Relaxed crystal structures

In2S3 (I41/amd), relaxed in r2SCAN+rVV10:
{"group": "I4_1/amd", "origin": 2, "cell": {"a": 7.638, "c": 32.487}, "sites": [["In", "8e", 0, 0.25, 0.2045], ["In", "8c", 0, 0, 0], ["In", "16h", 0, -0.019, 0.3323], ["S", "16h", 0, -0.0067, 0.2509], ["S", "16h", 0, 0.0092, 0.0783], ["S", "16h", 0, 0.0222, 0.4131]]}

In2S3 (R-3c), relaxed in r2SCAN+rVV10:
{"group": "R-3c", "cell": {"a": 6.581, "c": 17.639}, "sites": [["In", "12c", 0, 0, 0.3547], ["S", "18e", 0.2995, 0, 0.25]]}

InS (R-3m), relaxed in r2SCAN+rVV10:
{"group": "R-3m", "cell": {"a": 3.831, "c": 22.04}, "sites": [["In", "3a", 0, 0, 0], ["In", "3b", 0, 0, 0.5], ["S", "6c", 0, 0, 0.2672]]}

InS (R-3m), relaxed in r2SCAN:
{"group": "R-3m", "cell": {"a": 3.853, "c": 22.188}, "sites": [["In", "3a", 0, 0, 0], ["In", "3b", 0, 0, 0.5], ["S", "6c", 0, 0, 0.2678]]}

In2S3 (Fddd), relaxed in r2SCAN+rVV10:
{"group": "Fddd", "origin": 2, "cell": {"a": 10.71, "b": 7.485, "c": 22.6}, "sites": [["In", "16g", 0.125, 0.125, 0.0461], ["In", "16g", 0.125, 0.125, 0.3744], ["S", "16f", 0.125, 0.3762, 0.125], ["S", "32h", 0.1146, 0.3795, 0.4557]]}

In2S3 (Pbcn), relaxed in r2SCAN+rVV10:
{"group": "Pbcn", "cell": {"a": 9.619, "b": 6.582, "c": 6.75}, "sites": [["In", "8d", 0.1142, 0.7522, 0.033], ["S", "8d", 0.8489, 0.6115, 0.1002], ["S", "4c", 0, 0.0468, 0.25]]}

In2S3 (P-3m1), relaxed in r2SCAN+rVV10:
{"group": "P-3m1", "cell": {"a": 3.801, "c": 9.055}, "sites": [["In", "2d", "1/3", "2/3", 0.8036], ["S", "2d", "1/3", "2/3", 0.3311], ["S", "1a", 0, 0, 0]]}

Y2S3 (I-42d), no spin, relaxed in r2SCAN+rVV10:
{"group": "I-42d", "cell": {"a": 8.306, "c": 24.834}, "sites": [["Y", "8c", 0, 0, 0.3354], ["Y", "8d", 0.8819, 0.25, 0.125], ["Y", "16e", 0.8599, 0.2605, 0.4615], ["S", "16e", 0.0698, 0.8159, 0.8936], ["S", "16e", 0.0783, 0.8246, 0.2327], ["S", "16e", 0.0649, 0.819, 0.5655]]}

Sc2S3 (I41/amd), no spin, relaxed in r2SCAN+rVV10:
{"group": "I4_1/amd", "origin": 2, "cell": {"a": 8.056, "c": 25.873}, "sites": [["Sc", "8c", 0, 0, 0], ["Sc", "8e", 0, 0.25, 0.23], ["Sc", "16h", 0, 0.0271, 0.6623], ["S", "16h", 0, 0.0384, 0.0961], ["S", "16h", 0, 0.0462, 0.434], ["S", "16h", 0, 0.0517, 0.7601]]}

In3S4 (Fd-3m), relaxed in r2SCAN+rVV10:
{"group": "Fd-3m", "origin": 2, "cell": {"a": 11}, "sites": [["In", "8a", 0.125, 0.125, 0.125], ["In", "16d", 0.5, 0.5, 0.5], ["S", "32e", 0.2581, 0.2581, 0.2581]]}

Y2S3 (Ia-3), no spin, relaxed in r2SCAN+rVV10:
{"group": "Ia-3", "cell": {"a": 12.66}, "sites": [["Y", "8b", 0.25, 0.25, 0.25], ["Y", "24d", 0.4525, 0, 0.25], ["S", "48e", 0.3935, 0.1605, 0.3832]]}

Y2S3 (R-3c), no spin, relaxed in r2SCAN+rVV10:
{"group": "R-3c", "cell": {"a": 6.877, "c": 18.422}, "sites": [["Y", "12c", 0, 0, 0.3508], ["S", "18e", 0.3013, 0, 0.25]]}
